Relaxed structures from a DFT study of an In dangling bond (backed by two P and one O) near the interface of Al2O3 on In-terminated InP(001)

They can include metastable forms and reference structures, such as a clean host or a free molecule. Learned potentials proposed many of the starting structures, and made any amorphous part.

A reaction's end (Al58H3In56O98P48, net moment 1 μB), relaxed in HSE06:
263
Lattice="11.8136 0 0 0 11.8136 0 0.3338 0.4991 31.6408" pbc="T T T"
In 6.436 5.709 0.018
In 0.51 0.124 0.083
O 7.876 10.824 0.114
In 8.981 3.062 0.159
In 2.747 3.32 0.242
In 11.493 6.31 0.178
In 6.074 0.028 0.443
In 8.921 9.222 0.91
In 2.934 9.086 0.993
P 4.518 4.747 1.558
P 7.416 1.773 1.701
P 10.29 4.65 1.695
P 1.541 1.711 1.82
P 1.359 7.413 1.842
P 7.315 7.479 1.768
P 10.638 10.774 1.858
P 4.548 10.632 2.037
In 5.901 3.27 3.139
In 8.969 0.308 3.198
In 11.823 3.199 3.179
In 3.064 6.074 3.212
In 8.849 6.092 3.247
In 0.048 9.112 3.306
In 2.977 0.331 3.376
In 5.978 8.988 3.359
P 4.541 1.779 4.726
P 10.37 1.778 4.732
P 1.546 4.624 4.669
P 7.383 4.64 4.722
P 10.362 7.586 4.694
P 7.502 10.572 4.665
P 4.423 7.584 4.766
P 1.553 10.562 4.773
In 6.003 0.23 6.146
In 0.077 6.133 6.136
In 11.848 0.255 6.17
In 3.008 3.191 6.194
In 8.886 3.208 6.207
In 5.947 6.127 6.206
In 3.005 9.101 6.248
In 8.93 9.093 6.176
P 1.531 1.709 7.649
P 10.402 4.686 7.633
P 7.436 7.629 7.642
P 4.513 10.594 7.649
P 10.392 10.575 7.646
P 7.437 1.703 7.667
P 4.474 4.658 7.673
P 1.51 7.607 7.662
In 3.015 0.241 9.121
In 8.924 0.23 9.126
In 5.959 3.184 9.134
In 11.869 3.202 9.105
In 2.996 6.134 9.121
In 8.934 6.165 9.104
In 5.969 9.106 9.12
In 11.851 9.097 9.124
P 4.476 1.721 10.605
P 10.402 1.725 10.579
P 1.513 4.679 10.596
P 7.466 4.679 10.569
P 4.496 7.599 10.569
P 10.391 7.621 10.615
P 1.515 10.581 10.584
P 7.443 10.572 10.593
In 8.94 3.211 12.048
In 5.996 6.149 12.047
In 2.984 9.058 11.999
In 5.993 0.265 12.059
In 11.87 0.264 12.07
In 2.986 3.205 12.055
In 11.864 6.142 12.096
In 8.895 9.085 12.068
P 4.476 10.532 13.414
P 7.461 1.774 13.527
P 4.531 4.644 13.501
P 10.323 10.626 13.511
P 1.508 1.768 13.56
P 10.414 4.638 13.591
P 1.545 7.625 13.563
P 7.444 7.604 13.58
In 11.865 9.202 14.915
In 3.042 12.021 14.861
In 8.9 0.312 15.042
In 5.946 3.173 15.043
In 8.839 6.006 15.032
In 3.108 6.141 14.952
In 5.941 9.162 14.958
In 11.772 3.106 15.141
P 10.288 7.733 16.342
P 4.709 1.379 16.398
P 1.771 4.514 16.412
P 1.41 10.773 16.371
P 7.212 10.811 16.427
P 4.561 7.607 16.485
P 7.422 4.569 16.631
P 10.384 1.607 16.686
H 11.037 7.101 17.352
In 2.856 9.111 17.492
In 8.73 9.244 17.562
In 3.09 2.699 17.654
In 6.33 6.448 17.946
In 8.801 2.945 18.16
In 0.291 0.37 18.27
O 1.411 7.794 18.36
In 6.015 0.301 18.493
In 1.538 5.771 18.501
O 7.295 8.117 18.619
O 1.469 2.022 18.815
O 7.725 1.375 19.173
O 4.368 3.289 19.185
H 9.516 3.997 19.327
O 2.521 10.051 19.338
O 8.541 10.255 19.42
O 3.295 5.944 19.734
O 4.234 0.64 19.765
Al 1.123 8.712 19.839
O 5.537 10.204 19.808
Al 7.063 9.285 19.945
O 0.712 4.587 19.992
Al 4.582 4.773 20.032
O 5.986 5.846 19.964
O 11.267 9.292 19.972
O 11.512 11.743 20.206
Al 1.092 2.88 20.301
Al 3.848 10.785 20.3
Al 10.04 10.659 20.367
Al 4.328 2.183 20.781
O 11.911 7.101 20.815
Al 7.909 1.401 20.982
O 11.363 2.46 21.031
O 6.196 2.161 21.146
O 2.324 8.322 21.127
O 2.566 2.896 21.277
Al 3.061 6.789 21.264
O 9.473 0.461 21.373
Al 0.407 5.542 21.44
O 7.109 8.224 21.406
O 4.709 4.003 21.616
Al 6.174 6.691 21.555
Al 10.901 8.381 21.575
O 8.476 3.05 21.723
O 9.508 9.599 21.692
Al 11.313 0.795 21.855
O 3.127 10.654 22.001
Al 10.206 3.259 22.146
Al 6.662 3.644 22.156
O 2.088 5.612 22.189
O 4.528 6.863 22.18
O 7.246 11.934 22.16
O 4.231 1.155 22.377
O 10.854 4.909 22.384
O 1.188 0.9 22.59
Al 3.025 4.04 22.64
O 6.886 5.415 22.563
O 9.798 7.397 22.647
Al 2.132 9.263 22.637
Al 8.399 8.58 22.718
O 0.314 9.133 22.676
Al 5.902 1.041 22.844
Al 8.897 11.498 23.036
Al 2.804 12.124 23.024
O 10.786 11.485 23.279
O 10.917 2.309 23.468
O 6.436 2.651 23.598
Al 10.178 6.026 23.662
O 1.556 3.711 23.797
O 2.839 8.078 23.794
O 4.102 4.716 23.916
O 8.464 9.979 23.906
Al 0.977 2.031 23.989
Al 3.764 6.531 24.04
O 7.551 7.693 24.048
Al 11.748 10.252 24.016
O 8.753 1.106 24.174
Al 7.162 6.004 24.269
O 1.767 10.327 24.265
O 8.872 5.19 24.464
O 6.087 0.414 24.613
O 2.737 1.218 24.571
O 11.659 6.35 24.6
Al 7.258 1.721 24.829
Al 1.119 5.093 24.893
O 5.269 6.833 24.892
Al 10.218 1.628 25.117
Al 8.118 8.945 25.325
Al 2.359 8.952 25.262
O 12.004 1.421 25.437
Al 4.995 4.507 25.419
O 6.727 4.742 25.431
O 2.554 5.942 25.409
O 10.959 9.558 25.427
O 6.313 9.556 25.622
O 9.401 7.584 25.772
Al 8.458 4.122 25.921
Al 11.316 7.762 25.891
O 10.15 3.314 25.997
Al 3.644 1.372 26.09
Al 5.367 8.153 26.087
Al 6.037 11.232 26.088
O 4.572 2.931 26.162
O 7.767 2.492 26.265
O 1.202 8.299 26.39
O 3.686 8.734 26.373
O 9.679 0.46 26.509
O 0.988 4.276 26.472
O 4.526 11.8 26.772
O 8.552 9.715 26.918
Al 10.226 10.515 26.901
Al 0.705 0.97 27.019
O 4.458 5.298 27.023
Al 2.577 5.071 27.165
O 11.057 6.529 27.212
O 2.347 1.422 27.33
Al 11.362 3.583 27.262
Al 9.293 6.639 27.255
O 6.535 7.439 27.265
O 12.022 11.169 27.252
O 6.894 12.084 27.429
O 8.606 5.046 27.457
Al 8.384 1.287 27.613
Al 2.56 8.073 27.757
Al 4.77 3.627 27.919
O 11.497 1.99 28.064
O 1.893 6.414 28.124
Al 5.525 6.31 28.278
Al 7.636 8.851 28.276
O 3.031 3.778 28.381
O 10.786 9.422 28.429
O 4.128 7.531 28.535
Al 12.053 6.124 28.573
O 6.07 9.667 28.645
Al 5.352 12.162 28.557
O 4.846 2.063 28.656
O 6.123 4.612 28.654
O 8.819 7.469 28.678
O 8.531 2.678 28.772
O 11.641 4.423 28.837
Al 0.38 10.364 28.784
Al 7.851 4.251 28.927
O 1.97 9.517 28.856
Al 3.029 1.907 28.96
O 9.185 12.13 29.058
Al 10.637 1.22 29.44
O 3.659 11.934 29.352
Al 5.144 8.536 29.573
Al 9.994 8.398 29.687
O 11.454 7.106 29.823
O 8.46 9.541 29.771
O 6.077 7.071 29.945
O 11.771 11.706 29.911
Al 2.996 10.489 29.972
Al 8.017 11.203 30.001
O 6.421 12.021 30.036
O 1.703 2.136 30.154
Al 0.546 3.486 30.192
O 8.091 4.827 30.633
O 10.881 2.489 30.738
O 4.137 9.351 30.71
H 4.247 3.031 30.855
O 1.269 4.728 31.207
O 10.364 8.445 31.436
O 2.096 10.826 31.433
